Relaxed point defects in TaNi6Al (P63/mmc)

Each is one defect in a periodic cell, named by the atoms that it adds and removes. Nearby atoms may have rearranged, and its site needn't be the most stable one. Unless it was free, the lattice is the bulk crystal's, which may come from another functional.

One interstitial Br atom (Al8BrNi48Ta8), relaxed in r2SCAN with the lattice free:
65
Lattice="5.1347 -0.0092 8.3316 5.1331 -0.0271 -8.3306 5.1025 8.8568 0.0101" pbc="T T T"
Ni 6.433 0.614 -6.436
Ni 7.768 2.978 -6.405
Ni 8.991 5.199 -6.217
Ni 10.219 7.296 -6.236
Ni 7.019 1.828 -4.637
Ta 7.705 4.401 -4.185
Ni 10.222 4.428 -4.157
Ni 8.945 6.629 -4.158
Ni 11.487 6.618 -4.158
Ni 7.66 8.809 -4.152
Ta 10.254 8.812 -4.193
Ni 6.42 6.658 -4.137
Br 5.516 2.701 -3.471
Al 7.774 1.393 -2.062
Al 2.49 1.452 -2.063
Ni 8.985 3.64 -2.077
Al 10.222 5.891 -2.077
Ni 7.687 5.976 -2.071
Ni 8.9 8.045 -2.087
Ni 6.442 8.081 -2.071
Ni 11.552 8.077 -2.067
Ni 3.777 3.72 -2.011
Al 5.07 5.987 -2.007
Ni 4.997 1.291 -1.843
Ni 6.422 3.897 -1.835
Ni 7.676 -0.022 0.01
Ni 3.838 2.214 0.022
Ni 6.405 2.202 0.017
Ni 8.96 2.193 -0.017
Ni 10.245 4.42 -0.017
Ta 12.789 4.441 -0.025
Ni 6.387 6.645 0.019
Ni 8.966 6.626 0.013
Ni 11.508 6.626 0.014
Ni 14.062 6.626 0.036
Ni 7.702 8.837 -0.037
Ni 5.064 4.441 0.082
Ta 7.711 4.447 0.097
Ta 10.228 8.801 0.147
Al 10.276 2.913 1.945
Ni 8.949 0.74 2.068
Ni 3.745 0.791 2.141
Ni 6.483 0.761 2.119
Ni 7.681 2.892 2.07
Al 5.147 2.951 2.082
Ni 6.318 5.21 2.103
Ni 9.016 5.179 2.104
Ni 11.481 5.157 2.1
Al 7.686 7.347 2.068
Ni 10.245 7.273 2.147
Al 12.793 7.362 2.096
Ni 8.688 2.135 4.12
Ni 6.378 2.221 4.17
Ni 4.021 2.252 4.199
Ta 7.602 4.463 4.154
Ni 10.159 4.697 4.182
Ni 8.928 6.649 4.189
Ni 7.722 8.667 4.201
Ta 10.246 8.839 4.197
Ni 6.313 3.671 6.231
Ni 7.64 5.988 6.243
Ni 5.133 1.534 6.262
Ni 8.892 8.074 6.278
Ni 6.419 2.21 8.287
Ta 10.209 8.84 8.292
